Relaxed point defects in HoTa3O9 (P21/m)

Each is one defect in a periodic cell, named by the atoms that it adds and removes. Nearby atoms may have rearranged, and its site needn't be the most stable one. Unless it was free, the lattice is the bulk crystal's, which may come from another functional.

One interstitial Ag atom (AgHo8O72Ta24, charge +3), loosely relaxed in r2SCAN:
105
Lattice="-0.3562 7.4311 8.2085 0.3562 7.4311 -8.2085 -10.4634 7.4311 0.0027" pbc="T T T"
Ta 0.35 7.414 -8.185
O -8.421 14.429 -7.24
O -0.48 7.915 -6.422
O -5.701 10.66 -6.433
Ta -2.216 7.375 -5.716
Ta -7.418 11.208 -5.743
Ta -2.262 11.214 -5.701
Ta -7.446 14.781 -5.723
O -2.797 9.287 -5.642
O -6.718 12.992 -5.335
Ho -4.827 9.293 -4.608
Ho -10.108 16.714 -4.623
O -3.689 7.107 -4.356
O -8.917 14.537 -4.365
O -8.909 11.481 -4.339
O -3.711 11.466 -4.35
O -1.184 7.756 -3.821
O -6.412 10.782 -3.801
O -1.187 10.823 -3.823
O -6.392 15.192 -3.839
Ho -0.027 5.604 -3.542
Ho -5.234 13.019 -3.537
O -8.596 9.27 -2.84
O -3.37 9.292 -2.823
O -8.616 16.736 -2.834
Ta -7.952 11.068 -2.589
O -7.338 13.011 -2.56
O -2.093 13.002 -2.558
O -2.096 5.571 -2.548
Ta -2.677 7.482 -2.49
Ta -2.632 11.087 -2.468
Ta -7.869 14.968 -2.516
O -4.408 6.949 -1.768
O -9.641 11.602 -1.76
O -9.586 14.372 -1.757
O -4.373 14.408 -1.776
O -4.389 11.641 -1.749
O -9.631 19.066 -1.739
O -6.902 7.928 -0.985
O -1.658 7.859 -0.97
O -6.856 15.293 -0.992
O -1.776 3.245 -0.945
O -1.664 10.692 -0.945
O -6.896 18.135 -0.936
O -7.013 11.032 -0.823
O -9.916 9.279 -0.184
O -4.719 9.322 -0.23
O -4.601 16.799 -0.205
O -9.862 16.699 -0.13
Ta -0.158 3.631 -0.004
Ta -5.236 3.789 0.001
Ta -5.257 7.419 0.004
Ta -0.047 7.449 -0.026
Ta -5.084 11.123 0.046
Ta -0.006 11.132 0.026
Ag -7.764 12.717 -0.005
Ta -5.141 15.023 -0.021
O -5.847 5.605 0.184
O -0.472 5.556 0.166
O -0.531 12.987 0.212
O -5.746 13.084 0.15
O -3.57 7.045 0.947
O -8.625 14.315 0.895
O -3.59 4.206 0.995
O -3.525 11.627 1.003
O -3.564 14.419 0.977
O -8.779 19.006 0.987
O -8.947 11.492 1.122
O -0.893 3.192 1.78
O -6.07 7.935 1.769
O -0.796 7.879 1.778
O -0.814 10.638 1.81
O -6.067 10.694 1.777
O -6.049 15.382 1.77
Ta -2.577 7.363 2.475
Ta -2.527 11.202 2.538
O -8.392 16.708 2.549
O -8.38 9.27 2.593
O -3.113 9.291 2.558
Ta -7.78 11.135 2.629
Ta -7.751 14.852 2.559
O -1.859 5.567 2.841
O -7.109 12.994 2.84
O -1.849 13.01 2.865
Ho -5.181 9.26 3.571
Ho -10.457 16.687 3.572
O -4.04 7.099 3.817
O -4.052 11.469 3.84
O -9.273 14.534 3.833
O -9.288 11.471 3.892
O -1.526 7.752 4.364
O -6.775 10.801 4.391
O -1.539 10.823 4.388
O -6.767 15.172 4.355
Ho -0.387 5.568 4.629
Ho -5.606 13.012 4.628
O -3.727 9.288 5.349
Ta -2.981 7.493 5.723
Ta -3.057 11.097 5.704
O -7.658 12.999 5.666
Ta -8.268 11.097 5.787
Ta -8.262 14.883 5.754
O -4.779 11.671 6.426
O -9.983 14.356 6.439
O -2.019 7.853 7.247

One interstitial Ag atom (AgHo8O72Ta24, charge -1), loosely relaxed in r2SCAN:
105
Lattice="-0.3562 7.4311 8.2085 0.3562 7.4311 -8.2085 -10.4634 7.4311 0.0027" pbc="T T T"
Ta -4.947 11.189 -8.154
O -8.474 14.406 -7.291
O -0.514 7.901 -6.465
O -5.74 10.646 -6.401
Ta -7.481 14.785 -5.779
Ta -2.243 7.355 -5.74
O -2.802 9.277 -5.652
Ta -7.506 11.192 -5.727
Ta -2.242 11.201 -5.74
O -6.766 12.975 -5.431
Ho -4.882 9.277 -4.655
Ho -10.137 16.71 -4.71
O -3.721 7.09 -4.394
O -8.956 11.468 -4.379
O -3.72 11.465 -4.394
O -8.945 14.552 -4.419
O -6.419 15.071 -3.973
O -1.207 7.755 -3.848
O -6.43 10.813 -3.846
O -1.206 10.8 -3.849
Ho 0.007 5.605 -3.556
Ho -5.306 12.99 -3.619
O -8.596 9.276 -2.856
O -3.415 9.277 -2.866
O -8.924 16.709 -2.87
O -2.096 5.573 -2.579
O -7.352 13.006 -2.607
O -2.096 12.982 -2.579
Ta -2.673 7.484 -2.508
Ta -7.893 11.114 -2.493
Ta -2.673 11.072 -2.508
Ta -7.858 15.068 -2.541
Ag -5.66 16.701 -2.18
O -4.416 6.916 -1.805
O -9.656 11.626 -1.799
O -4.415 11.64 -1.804
O -9.639 14.396 -1.792
O -4.432 14.377 -1.777
O -9.636 19.021 -1.791
O -1.718 3.278 -0.998
O -6.894 7.846 -0.986
O -1.705 7.862 -0.992
O -6.892 10.709 -0.989
O -1.703 10.693 -0.994
O -7.029 15.026 -0.813
O -7.034 18.39 -0.81
O -9.968 9.278 -0.205
O -4.621 9.275 -0.185
O -9.929 16.709 -0.165
Ta -10.456 14.848 -0.07
O -4.74 16.708 -0.089
Ta -10.456 18.579 -0.073
Ta -0.041 3.717 -0.039
Ta -5.216 7.437 -0.036
Ta -5.215 11.113 -0.036
Ta -0.038 14.845 -0.04
O -0.601 5.566 0.146
O -0.601 12.99 0.146
Ta -5.307 14.792 0.06
O -5.735 5.608 0.274
O -5.734 12.943 0.277
O -8.831 11.579 0.917
O -3.578 4.151 0.967
O -3.544 7.012 0.953
O -3.544 11.54 0.952
O -8.858 14.396 0.991
O -3.577 14.403 0.967
O -8.859 19.021 0.993
O -0.871 3.222 1.743
O -6.1 7.924 1.714
O -6.103 10.629 1.712
O -0.84 7.912 1.77
O -0.839 10.643 1.77
O -6.097 15.34 1.808
Ta -7.84 11.204 2.429
Ta -2.543 7.356 2.461
O -8.393 9.277 2.519
O -3.124 9.278 2.548
Ta -2.541 11.201 2.46
Ta -7.865 14.795 2.481
O -8.414 16.708 2.549
O -7.12 13.011 2.775
O -1.851 5.552 2.854
O -1.85 13.004 2.854
Ho -5.196 9.281 3.381
Ho -10.464 16.709 3.579
O -4.062 7.089 3.806
O -9.3 11.437 3.787
O -4.06 11.468 3.806
O -9.311 14.515 3.829
O -6.775 10.916 4.233
O -1.548 7.749 4.371
O -1.548 10.805 4.371
O -6.788 15.174 4.362
Ho -5.66 12.998 4.587
Ho -0.347 5.517 4.652
O -3.733 9.278 5.323
O -7.701 12.978 5.603
Ta -3.03 7.45 5.688
Ta -8.208 10.915 5.669
Ta -3.031 11.105 5.688
Ta -8.248 14.87 5.717
O -4.787 11.612 6.433
O -10.011 14.359 6.41
O -2.072 7.846 7.21

One interstitial Ag atom (AgHo8O72Ta24, charge +2, atomic moments summing to 0.9 μB), loosely relaxed in r2SCAN:
105
Lattice="-0.3562 7.4311 8.2085 0.3562 7.4311 -8.2085 -10.4634 7.4311 0.0027" pbc="T T T"
O -8.481 14.415 -7.189
O -0.492 7.919 -6.447
O -5.709 10.643 -6.436
Ta -2.234 7.369 -5.73
Ta -7.441 11.177 -5.744
Ta -2.232 11.205 -5.729
Ta -7.461 14.715 -5.651
O -2.779 9.287 -5.638
O -6.703 12.974 -5.355
Ho -4.844 9.287 -4.624
Ho -10.108 16.721 -4.644
O -3.69 7.103 -4.372
O -8.924 11.477 -4.379
O -3.689 11.471 -4.37
O -8.945 14.52 -4.356
O -1.171 7.757 -3.831
O -6.41 10.812 -3.849
O -1.172 10.822 -3.831
O -6.422 15.185 -3.837
Ho -0.032 5.572 -3.57
Ho -5.235 12.999 -3.559
O -8.614 16.719 -2.861
O -8.593 9.288 -2.835
O -3.37 9.287 -2.833
O -2.088 5.567 -2.552
O -7.317 13.017 -2.577
O -2.088 13.009 -2.552
Ta -2.627 7.495 -2.495
Ta -7.898 11.122 -2.54
Ta -2.632 11.08 -2.49
Ta -7.895 14.928 -2.462
O -4.38 6.932 -1.782
O -9.627 11.639 -1.763
O -4.379 11.645 -1.778
O -9.628 14.368 -1.758
O -4.393 14.372 -1.779
O -9.629 19.067 -1.757
O -1.65 3.24 -0.985
O -6.889 7.802 -1.021
O -1.659 7.869 -0.968
O -1.66 10.701 -0.968
O -6.888 10.769 -1.013
O -6.905 15.302 -0.962
O -6.906 18.143 -0.962
O -9.831 9.285 -0.169
O -4.771 9.288 -0.167
O -9.87 16.715 -0.182
O -4.677 16.721 -0.188
Ta -0.064 3.803 -0.001
Ta -5.155 7.377 -0.019
Ta -5.162 11.203 -0.01
Ta -0.071 14.756 0.002
Ta -10.454 14.889 0.008
Ta -5.225 14.872 -0.007
Ta -10.452 18.533 0.004
O -5.792 5.566 0.193
O -0.587 5.589 0.195
O -5.794 13.014 0.189
O -0.597 12.978 0.192
Ag -7.811 9.262 0.381
O -3.556 4.151 0.961
O -3.538 6.994 0.971
O -8.827 11.571 1.012
O -3.537 11.583 0.972
O -8.796 14.412 0.97
O -3.556 14.425 0.958
O -8.8 19.023 0.974
O -6.123 7.921 1.746
O -0.848 3.222 1.762
O -0.829 7.928 1.779
O -0.829 10.643 1.78
O -6.108 10.669 1.76
O -6.064 15.364 1.772
Ta -2.559 7.38 2.502
Ta -2.558 11.197 2.501
Ta -7.795 14.83 2.461
O -8.381 9.286 2.573
O -3.147 9.288 2.563
Ta -7.813 11.287 2.554
O -8.394 16.719 2.553
O -1.857 5.572 2.85
O -7.065 13.032 2.855
O -1.856 13.005 2.85
Ho -5.225 9.288 3.553
Ho -10.447 16.719 3.588
O -4.051 7.105 3.835
O -4.048 11.471 3.837
O -9.282 14.531 3.827
O -9.3 11.486 3.85
O -1.538 7.758 4.372
O -6.779 10.818 4.371
O -1.537 10.818 4.373
O -6.767 15.194 4.357
Ho -0.387 5.57 4.636
Ho -5.591 13.008 4.647
O -3.738 9.288 5.355
O -7.674 12.989 5.627
Ta -3.019 7.494 5.719
Ta -8.251 11.081 5.744
Ta -3.022 11.083 5.719
Ta -8.263 14.885 5.659
O -4.75 11.638 6.43
O -9.986 14.365 6.446
O -2.008 7.904 7.225
Ta -5.583 11.141 8.205

One interstitial Ag atom (AgHo8O72Ta24, charge +3), loosely relaxed in HSE06:
105
Lattice="-0.3562 7.4311 8.2085 0.3562 7.4311 -8.2085 -10.4634 7.4311 0.0027" pbc="T T T"
O -8.433 14.45 -7.225
O -0.495 7.907 -6.428
O -5.711 10.669 -6.441
Ta -2.218 7.377 -5.713
Ta -7.415 11.2 -5.743
Ta -2.261 11.21 -5.693
Ta -7.445 14.785 -5.721
O -2.795 9.287 -5.625
O -6.739 12.991 -5.339
Ho -4.821 9.292 -4.604
Ho -10.105 16.713 -4.621
O -8.916 14.546 -4.359
O -3.687 7.112 -4.346
O -8.908 11.474 -4.329
O -3.711 11.459 -4.341
O -1.185 7.75 -3.83
O -6.414 10.791 -3.807
O -1.191 10.83 -3.828
O -6.394 15.183 -3.849
Ho -0.034 5.609 -3.539
Ho -5.242 13.02 -3.538
O -8.575 9.273 -2.836
O -3.353 9.292 -2.822
O -8.6 16.735 -2.835
O -2.099 5.571 -2.566
Ta -7.958 11.078 -2.594
O -7.338 13.013 -2.577
O -2.096 13.001 -2.575
Ta -2.675 7.48 -2.493
Ta -2.636 11.092 -2.471
Ta -7.87 14.962 -2.52
O -4.393 6.957 -1.761
O -9.627 11.601 -1.753
O -9.576 14.377 -1.755
O -4.362 14.413 -1.768
O -4.382 11.636 -1.741
O -9.619 19.057 -1.732
O -1.752 3.271 -0.963
O -1.638 7.833 -0.985
O -6.889 7.902 -1.005
O -1.656 10.713 -0.96
O -6.845 15.28 -1.011
O -6.886 18.158 -0.952
O -7.015 11.068 -0.819
O -9.942 9.277 -0.177
O -4.748 9.33 -0.221
O -4.627 16.797 -0.2
O -9.886 16.697 -0.12
Ta -0.148 3.634 0.005
Ta -5.236 3.793 0
Ta -5.256 7.423 0.004
Ta -0.037 7.441 -0.025
Ta -5.091 11.129 0.049
Ta -0.007 11.128 0.026
Ag -7.754 12.711 0.003
Ta -0.007 14.842 0.023
Ta -5.147 15.023 -0.024
O -5.76 13.087 0.148
O -5.821 5.608 0.18
O -0.452 5.556 0.164
O -0.509 12.985 0.207
O -8.612 14.303 0.896
O -3.601 4.184 1.012
O -3.58 7.069 0.962
O -3.542 11.612 1.021
O -3.58 14.44 0.992
O -8.791 18.986 1.005
O -8.937 11.489 1.119
O -0.902 3.201 1.778
O -6.082 7.929 1.762
O -0.803 7.868 1.775
O -0.826 10.644 1.806
O -6.078 10.7 1.775
O -6.059 15.382 1.766
Ta -2.573 7.367 2.479
Ta -2.527 11.198 2.544
O -8.379 9.271 2.606
O -3.11 9.291 2.574
Ta -7.78 11.134 2.629
Ta -7.748 14.847 2.556
O -8.389 16.705 2.563
O -1.88 5.567 2.843
O -7.119 12.994 2.845
O -1.867 13.01 2.864
Ho -5.174 9.258 3.572
Ho -10.452 16.679 3.568
O -4.038 7.108 3.824
O -9.271 14.542 3.837
O -9.286 11.465 3.896
O -4.048 11.462 3.851
O -6.767 15.164 4.345
O -1.528 7.745 4.356
O -6.777 10.805 4.383
O -1.541 10.83 4.379
Ho -0.391 5.568 4.623
Ho -5.61 13.01 4.627
O -3.71 9.288 5.352
O -7.66 12.997 5.649
Ta -2.984 7.488 5.716
Ta -3.055 11.1 5.7
Ta -8.264 14.876 5.746
Ta -8.271 11.099 5.782
O -4.764 11.665 6.434
O -9.972 14.361 6.444
O -2.008 7.831 7.229

One interstitial Ag atom (AgHo8O72Ta24, charge +2, atomic moments summing to 0.9 μB), loosely relaxed in HSE06:
105
Lattice="-0.3562 7.4311 8.2085 0.3562 7.4311 -8.2085 -10.4634 7.4311 0.0027" pbc="T T T"
O -8.483 14.45 -7.182
O -0.505 7.912 -6.457
O -5.725 10.651 -6.442
Ta -2.232 7.374 -5.723
Ta -7.441 11.174 -5.735
Ta -2.231 11.201 -5.722
O -2.777 9.288 -5.62
Ta -7.454 14.729 -5.649
O -6.721 12.979 -5.355
Ho -10.097 16.72 -4.651
Ho -4.84 9.288 -4.621
O -3.688 7.112 -4.361
O -8.923 11.47 -4.37
O -3.688 11.462 -4.36
O -8.94 14.527 -4.35
O -6.415 10.818 -3.855
O -1.172 7.749 -3.838
O -1.172 10.828 -3.839
O -6.425 15.179 -3.849
Ho -0.035 5.572 -3.572
Ho -5.235 12.997 -3.555
O -8.595 16.718 -2.86
O -8.584 9.287 -2.836
O -3.351 9.287 -2.832
O -2.088 5.566 -2.568
O -7.32 13.015 -2.595
O -2.089 13.009 -2.569
Ta -2.626 7.49 -2.498
Ta -7.904 11.121 -2.541
Ta -2.629 11.085 -2.496
Ta -7.897 14.921 -2.468
O -4.366 6.941 -1.773
O -9.616 11.639 -1.755
O -4.366 11.634 -1.771
O -4.379 14.377 -1.773
O -9.615 14.376 -1.747
O -9.614 19.058 -1.747
O -1.637 3.257 -0.999
O -6.887 7.794 -1.028
O -1.648 7.852 -0.982
O -1.647 10.719 -0.983
O -6.886 10.778 -1.022
O -6.896 15.278 -0.977
O -6.895 18.16 -0.978
O -9.833 9.287 -0.177
O -4.791 9.288 -0.161
O -9.886 16.717 -0.175
O -4.698 16.72 -0.183
Ta -0.062 3.811 0
Ta -5.165 7.384 -0.017
Ta -5.168 11.195 -0.01
Ta -0.065 14.753 0.002
Ta -10.454 14.894 0.01
Ta -5.223 14.87 -0.007
Ta -10.451 18.532 0.007
O -5.77 5.566 0.185
O -0.573 5.589 0.191
O -5.77 13.011 0.183
O -0.579 12.981 0.189
Ag -7.851 9.273 0.348
O -3.566 4.131 0.979
O -3.554 7.018 0.988
O -8.833 11.548 1.02
O -3.552 11.559 0.989
O -8.808 14.428 0.99
O -3.565 14.446 0.977
O -8.81 19.01 0.991
O -6.136 7.918 1.739
O -6.127 10.666 1.747
O -0.86 3.231 1.753
O -0.842 7.922 1.772
O -0.841 10.65 1.773
O -6.08 15.356 1.766
Ta -2.561 7.381 2.508
Ta -2.558 11.196 2.508
Ta -7.795 14.833 2.472
O -8.382 9.287 2.575
O -3.141 9.288 2.582
Ta -7.809 11.275 2.556
O -8.392 16.719 2.568
O -1.872 5.572 2.849
O -1.871 13.005 2.85
O -7.082 13.028 2.854
Ho -5.22 9.288 3.549
Ho -10.444 16.719 3.59
O -4.048 7.111 3.845
O -4.046 11.464 3.846
O -9.281 14.536 3.838
O -9.296 11.478 3.857
O -1.539 7.75 4.365
O -6.78 10.824 4.359
O -1.537 10.825 4.365
O -6.771 15.188 4.352
Ho -0.392 5.569 4.635
Ho -5.592 13.01 4.651
O -3.718 9.287 5.357
O -7.677 12.989 5.611
Ta -3.018 7.49 5.715
Ta -8.251 11.085 5.739
Ta -3.02 11.085 5.715
Ta -8.265 14.884 5.662
O -4.735 11.631 6.437
O -9.973 14.365 6.454
O -1.994 7.885 7.21
Ta -5.581 11.14 8.205

One interstitial Ag atom (AgHo8O72Ta24, charge +1), relaxed in HSE06:
105
Lattice="-0.3562 7.4311 8.2085 0.3562 7.4311 -8.2085 -10.4634 7.4311 0.0027" pbc="T T T"
Ta -4.856 11.139 -8.192
O -8.472 14.448 -7.159
O -0.494 7.905 -6.406
O -5.713 10.652 -6.421
Ta -2.219 7.374 -5.692
Ta -7.428 11.184 -5.713
Ta -2.219 11.202 -5.692
Ta -7.442 14.764 -5.652
O -2.773 9.288 -5.594
O -6.728 12.987 -5.33
Ho -4.834 9.288 -4.604
Ho -10.082 16.719 -4.623
O -3.683 7.112 -4.336
O -8.913 11.47 -4.346
O -3.683 11.464 -4.336
O -8.923 14.533 -4.33
O -1.162 7.753 -3.811
O -6.401 10.823 -3.838
O -1.162 10.824 -3.812
O -6.407 15.182 -3.814
Ho -0.02 5.581 -3.544
Ho -5.235 12.998 -3.541
O -8.565 9.288 -2.812
O -3.349 9.288 -2.812
O -8.592 16.719 -2.826
O -2.077 5.571 -2.558
O -7.32 13.02 -2.582
O -2.077 13.004 -2.558
Ta -2.623 7.49 -2.468
Ta -7.892 11.122 -2.519
Ta -2.623 11.085 -2.469
Ta -7.882 14.924 -2.454
O -4.382 14.374 -1.756
O -4.342 6.931 -1.738
O -9.604 11.624 -1.73
O -4.341 11.645 -1.737
O -9.604 14.375 -1.733
O -9.604 19.063 -1.733
O -1.682 3.313 -0.959
O -6.812 7.746 -1.044
O -1.642 7.853 -0.959
O -1.641 10.722 -0.96
O -6.81 10.83 -1.045
O -6.884 15.273 -0.954
O -6.884 18.164 -0.955
O -4.685 16.719 -0.16
O -10.02 9.288 -0.146
O -4.748 9.288 -0.124
O -9.911 16.719 -0.144
Ta -0.047 3.758 0.023
Ta -5.146 7.385 0.03
Ta -5.144 11.189 0.03
Ta -0.047 14.819 0.022
Ta -10.446 14.875 0.029
Ta -5.213 14.866 0.017
Ta -10.446 18.565 0.029
O -5.744 5.564 0.223
O -0.555 5.586 0.211
O -5.744 13.012 0.223
O -0.556 12.99 0.211
Ag -7.779 9.29 0.273
O -3.559 4.127 1.01
O -3.514 7.007 1.005
O -8.827 11.561 1.048
O -3.514 11.571 1.005
O -8.789 14.438 1.006
O -3.558 14.451 1.01
O -8.79 19.002 1.007
O -0.85 3.24 1.803
O -6.076 7.885 1.799
O -0.823 7.919 1.808
O -6.075 10.691 1.799
O -0.823 10.657 1.809
O -6.069 15.356 1.788
Ta -2.541 7.38 2.532
Ta -2.54 11.196 2.532
Ta -7.784 14.823 2.496
O -8.351 9.289 2.64
O -3.129 9.288 2.603
Ta -7.798 11.243 2.556
O -8.374 16.72 2.598
O -1.86 5.572 2.883
O -7.084 13.021 2.878
O -1.86 13.005 2.884
Ho -5.206 9.288 3.579
Ho -10.427 16.719 3.606
O -4.038 7.104 3.86
O -9.279 11.474 3.878
O -4.037 11.471 3.861
O -9.27 14.537 3.862
O -1.526 7.755 4.394
O -6.763 10.825 4.394
O -1.526 10.821 4.394
O -6.757 15.185 4.371
Ho -0.376 5.565 4.664
Ho -5.591 13.009 4.667
O -3.713 9.288 5.374
O -7.676 12.987 5.626
Ta -3.018 7.483 5.732
Ta -3.018 11.093 5.732
Ta -8.248 14.884 5.69
Ta -8.238 11.082 5.754
O -4.738 11.633 6.453
O -9.961 14.383 6.478
O -2.038 7.831 7.25

One interstitial Ag atom (AgHo8O72Ta24, charge -1), relaxed in HSE06:
105
Lattice="-0.3562 7.4311 8.2085 0.3562 7.4311 -8.2085 -10.4634 7.4311 0.0027" pbc="T T T"
Ta -4.953 11.188 -8.156
O -8.485 14.429 -7.275
O -0.529 7.894 -6.472
O -5.753 10.653 -6.407
Ta -7.484 14.787 -5.772
Ta -2.244 7.357 -5.732
Ta -7.507 11.189 -5.719
Ta -2.244 11.2 -5.731
O -2.8 9.278 -5.636
O -6.782 12.978 -5.431
Ho -4.879 9.277 -4.656
Ho -10.14 16.709 -4.721
O -3.72 7.099 -4.385
O -8.952 11.462 -4.372
O -3.72 11.456 -4.384
O -8.939 14.56 -4.409
O -6.42 15.067 -3.974
O -1.208 7.749 -3.857
O -6.432 10.82 -3.856
O -1.208 10.808 -3.857
Ho 0.007 5.61 -3.552
Ho -5.311 12.988 -3.618
O -8.575 9.277 -2.856
O -3.399 9.277 -2.866
O -8.931 16.71 -2.88
O -2.098 5.572 -2.596
O -7.347 13.007 -2.622
O -2.099 12.981 -2.596
Ta -7.856 15.081 -2.55
Ta -2.674 7.479 -2.514
Ta -7.889 11.122 -2.498
Ta -2.674 11.074 -2.514
Ag -5.639 16.705 -2.184
O -4.401 6.923 -1.795
O -9.641 11.622 -1.793
O -4.402 11.631 -1.795
O -9.623 14.41 -1.785
O -4.419 14.381 -1.769
O -9.623 19.008 -1.785
O -1.706 3.298 -1.018
O -6.883 7.825 -1.001
O -1.696 7.84 -1.007
O -6.883 10.728 -1.003
O -1.694 10.712 -1.008
O -7.011 15.016 -0.841
O -7.012 18.401 -0.839
O -9.992 9.277 -0.199
O -4.644 9.277 -0.179
O -9.95 16.709 -0.162
Ta -10.454 14.847 -0.076
O -4.772 16.708 -0.087
Ta -10.455 18.579 -0.077
Ta -0.043 3.717 -0.041
Ta -5.215 7.437 -0.033
Ta -5.215 11.115 -0.033
Ta -0.04 14.846 -0.041
O -0.576 5.566 0.139
O -0.576 12.989 0.139
Ta -5.312 14.793 0.055
O -5.717 5.608 0.27
O -5.719 12.946 0.271
O -8.841 11.556 0.933
O -3.592 4.134 0.985
O -3.556 7.033 0.973
O -3.556 11.523 0.972
O -8.863 14.419 1.004
O -3.591 14.422 0.984
O -8.862 18.997 1.003
O -0.886 3.231 1.736
O -6.113 7.919 1.711
O -6.113 10.634 1.711
O -0.851 7.905 1.765
O -0.851 10.65 1.765
O -6.109 15.331 1.802
Ta -7.841 11.2 2.437
Ta -2.542 7.36 2.468
O -8.384 9.278 2.546
Ta -2.54 11.197 2.467
Ta -7.865 14.798 2.491
O -3.125 9.278 2.566
O -8.413 16.708 2.563
O -7.138 13.009 2.777
O -1.866 5.552 2.854
O -1.866 13.004 2.853
Ho -5.196 9.278 3.372
Ho -10.461 16.709 3.583
O -4.061 7.093 3.815
O -9.295 11.428 3.799
O -4.062 11.461 3.814
O -9.308 14.521 3.837
O -6.775 10.918 4.235
O -1.55 7.743 4.364
O -1.549 10.814 4.363
O -6.788 15.166 4.353
Ho -5.666 12.998 4.59
Ho -0.35 5.514 4.657
O -3.716 9.277 5.324
O -7.701 12.979 5.587
Ta -3.037 7.445 5.681
Ta -8.21 10.906 5.66
Ta -3.037 11.108 5.679
Ta -8.245 14.864 5.712
O -4.775 11.603 6.439
O -9.997 14.364 6.416
O -2.063 7.824 7.192

One interstitial N atom (Ho8NO72Ta24, charge -3), loosely relaxed in r2SCAN:
105
Lattice="-0.3562 7.4311 8.2085 0.3562 7.4311 -8.2085 -10.4634 7.4311 0.0027" pbc="T T T"
Ta -4.86 11.133 -8.187
O -8.489 14.434 -7.225
O -0.508 7.922 -6.413
O -5.716 10.656 -6.428
Ta -2.24 7.367 -5.722
O -2.838 9.271 -5.672
Ta -7.482 11.154 -5.727
Ta -2.209 11.175 -5.714
Ta -7.483 14.852 -5.728
O -6.781 13.003 -5.366
Ho -4.929 9.22 -4.678
Ho -10.072 16.662 -4.599
O -3.721 7.105 -4.381
O -8.943 11.487 -4.358
O -3.713 11.484 -4.417
O -8.943 14.521 -4.358
O -6.423 10.803 -3.852
O -1.221 10.767 -3.889
O -6.423 15.203 -3.852
O -1.197 7.74 -3.825
Ho -5.25 13.003 -3.601
Ho -0.049 5.573 -3.539
O -3.393 9.287 -2.879
O -8.615 9.342 -2.715
O -2.043 13.003 -2.66
O -8.616 16.665 -2.716
O -2.136 5.572 -2.581
O -7.276 13.004 -2.554
Ta -2.667 7.51 -2.47
Ta -7.868 11.11 -2.483
Ta -2.691 11.124 -2.505
Ta -7.867 14.898 -2.483
O -4.408 6.955 -1.768
O -4.387 11.649 -1.82
O -9.617 11.664 -1.792
O -9.617 14.345 -1.792
O -4.388 14.358 -1.821
O -9.633 19.097 -1.722
O -1.656 3.323 -0.984
O -1.657 7.821 -0.984
O -6.821 10.69 -1.039
O -1.733 10.754 -0.978
O -6.821 15.318 -1.039
O -6.897 7.867 -0.927
O -6.896 18.141 -0.928
O -10.048 9.239 -0.263
O -10.049 16.768 -0.263
O -4.653 9.289 -0.172
O -4.652 16.718 -0.172
Ta -5.217 7.443 0.022
Ta -10.38 11.143 0.026
Ta -0.051 11.174 -0.012
Ta -0.05 14.838 -0.014
Ta -10.378 14.87 0.024
Ta -5.282 11.132 0.096
O -5.779 13.003 0.104
Ta -5.282 14.875 0.096
O -5.752 5.572 0.184
O -0.447 5.573 0.207
O -0.664 13.004 0.213
O -8.635 11.23 0.761
O -8.634 14.776 0.761
O -3.541 4.132 0.964
O -3.541 7.012 0.963
O -3.555 11.601 0.967
O -3.554 14.406 0.966
O -8.845 19.003 0.984
O -0.813 3.226 1.773
O -6.072 7.919 1.781
O -0.813 7.918 1.773
O -6.101 10.689 1.759
O -0.865 10.654 1.796
O -6.1 15.318 1.759
Ta -2.565 7.4 2.494
O -3.195 9.305 2.537
Ta -2.597 11.208 2.487
N -9.143 13.003 2.546
O -8.392 9.283 2.594
Ta -7.987 11.461 2.563
Ta -7.986 14.546 2.562
O -8.392 16.724 2.594
O -1.882 5.572 2.803
O -6.699 13.003 2.774
O -1.874 13.003 2.865
Ho -5.286 9.356 3.53
Ho -10.427 16.776 3.611
O -4.07 7.091 3.791
O -4.077 11.47 3.829
O -9.383 11.172 4.03
O -9.383 14.835 4.03
O -1.576 7.808 4.319
Ho -0.235 5.573 4.384
O -1.553 10.835 4.384
O -6.827 10.867 4.39
O -6.827 15.14 4.391
Ho -5.603 13.003 4.669
O -3.75 9.289 5.329
O -7.771 13.004 5.605
Ta -3.048 7.451 5.702
Ta -3.022 11.065 5.74
Ta -8.281 11.056 5.777
Ta -8.28 14.951 5.777
O -4.764 11.621 6.441
O -9.99 14.341 6.486
O -2.089 7.821 7.23
